Relaxed crystal structures

YZrTaO6 (C2/c), relaxed in r2SCAN:
{"group": "C2/c", "cell": {"a": 5.271, "b": 16.211, "c": 5.474, "beta": 102.98}, "sites": [["Ta", "4e", 0, 0.0581, 0.25], ["Y", "4e", 0.5, 0.0909, 0.75], ["Zr", "4e", 0, 0.273, 0.75], ["O", "8f", 0.2297, 0.0157, 0.0263], ["O", "8f", 0.2479, 0.1408, 0.3782], ["O", "8f", 0.2792, 0.1874, 0.8813]]}

YZrTaO6 (Pc), no spin, relaxed in r2SCAN:
{"group": "Pc", "cell": {"a": 8.027, "b": 5.339, "c": 5.31, "beta": 104.25}, "sites": [["Ta", "2a", 0, 0.305, 0], ["Y", "2a", 0.667, 0.7468, 0.9494], ["Zr", "2a", 0.3634, 0.7748, 0.3386], ["O", "2a", 0.8466, 0.4369, 0.2218], ["O", "2a", 0.8378, 0.074, 0.8376], ["O", "2a", 0.1277, 0.3979, 0.7356], ["O", "2a", 0.1932, 0.1029, 0.1378], ["O", "2a", 0.4758, 0.5046, 0.1353], ["O", "2a", 0.5036, -0.0002, 0.1301]]}

YTaO4 (I41/amd), relaxed in r2SCAN:
{"group": "I4_1/amd", "origin": 2, "cell": {"a": 7.251, "c": 6.67}, "sites": [["Y", "4a", 0, 0.75, 0.125], ["Ta", "4b", 0, 0.25, 0.375], ["O", "16h", 0, 0.4427, 0.1945]]}

YTaO4 (P2/c), no spin, relaxed in r2SCAN:
{"group": "P2/c", "cell": {"a": 5.115, "b": 5.459, "c": 5.305, "beta": 96.47}, "sites": [["Ta", "2e", 0, 0.1947, 0.25], ["Y", "2f", 0.5, 0.7339, 0.25], ["O", "4g", 0.2317, 0.9367, 0.5075], ["O", "4g", 0.2487, 0.4159, 0.4005]]}

Sr2YTaO6 (C2/m), no spin, relaxed in r2SCAN:
{"group": "I2/m", "cell": {"a": 5.877, "b": 5.848, "c": 8.227, "beta": 90.74}, "sites": [["Ta", "2a", 0, 0, 0], ["Y", "2c", 0, 0, 0.5], ["Sr", "4i", 0.513, 0, 0.7481], ["O", "4i", -0.0884, 0, 0.2335], ["O", "8j", 0.2334, 0.2383, 0.0493]]}

YTiTaO6 (Pc), relaxed in r2SCAN:
{"group": "Pc", "cell": {"a": 7.812, "b": 5.54, "c": 5.176, "beta": 109.81}, "sites": [["Y", "2a", 0, 0.2499, 0.75], ["Ta", "2a", 0.3478, 0.3096, 0.4998], ["Ti", "2a", 0.6799, 0.1825, 0.1612], ["O", "2a", 0.1772, 0.0847, 0.5113], ["O", "2a", 0.1909, 0.4368, 0.1379], ["O", "2a", 0.523, 0.1332, 0.4032], ["O", "2a", 0.4856, 0.367, 0.8966], ["O", "2a", 0.819, 0.0595, 0.9476], ["O", "2a", 0.8333, 0.4094, 0.3304]]}

YTiTaO6 (Cm), relaxed in r2SCAN:
{"group": "Cm", "cell": {"a": 9.902, "b": 3.787, "c": 7.008, "beta": 117.7}, "sites": [["Y", "2a", 0, 0, 0], ["Ti", "2a", 0.8049, 0, 0.3576], ["Ta", "2a", 0.1625, 0, 0.6024], ["O", "2a", 0.9634, 0, 0.2934], ["O", "2a", 0.0043, 0, 0.679], ["O", "2a", 0.6435, 0, 0.093], ["O", "2a", 0.3349, 0, 0.8725], ["O", "2a", 0.2682, 0, 0.395], ["O", "2a", 0.6886, 0, 0.5577]]}

YTaO4 (Cmc21), no spin, relaxed in r2SCAN:
{"group": "Cmc2_1", "cell": {"a": 3.847, "b": 15.112, "c": 5.411}, "sites": [["Y", "4a", 0.5, 0.3082, 0.46], ["Ta", "4a", 0, 0.4149, 0.0204], ["O", "4a", 0, 0.2989, 0.2411], ["O", "4a", 0, 0.3337, 0.7443], ["O", "4a", 0, 0.4757, 0.3587], ["O", "4a", 0.5, 0.4019, 0.0764]]}

Ca2YTaO6 (R3), relaxed in r2SCAN:
{"group": "R3", "cell": {"a": 5.64, "c": 14.886}, "sites": [["Ta", "3a", 0, 0, 0.16], ["Y", "3a", 0, 0, 0.868], ["Ca", "3a", 0, 0, 0.3736], ["Ca", "3a", 0, 0, 0.6501], ["O", "9b", 0.2746, -0.0053, 0.2498], ["O", "9b", 0.3273, 0.2706, 0.096]]}
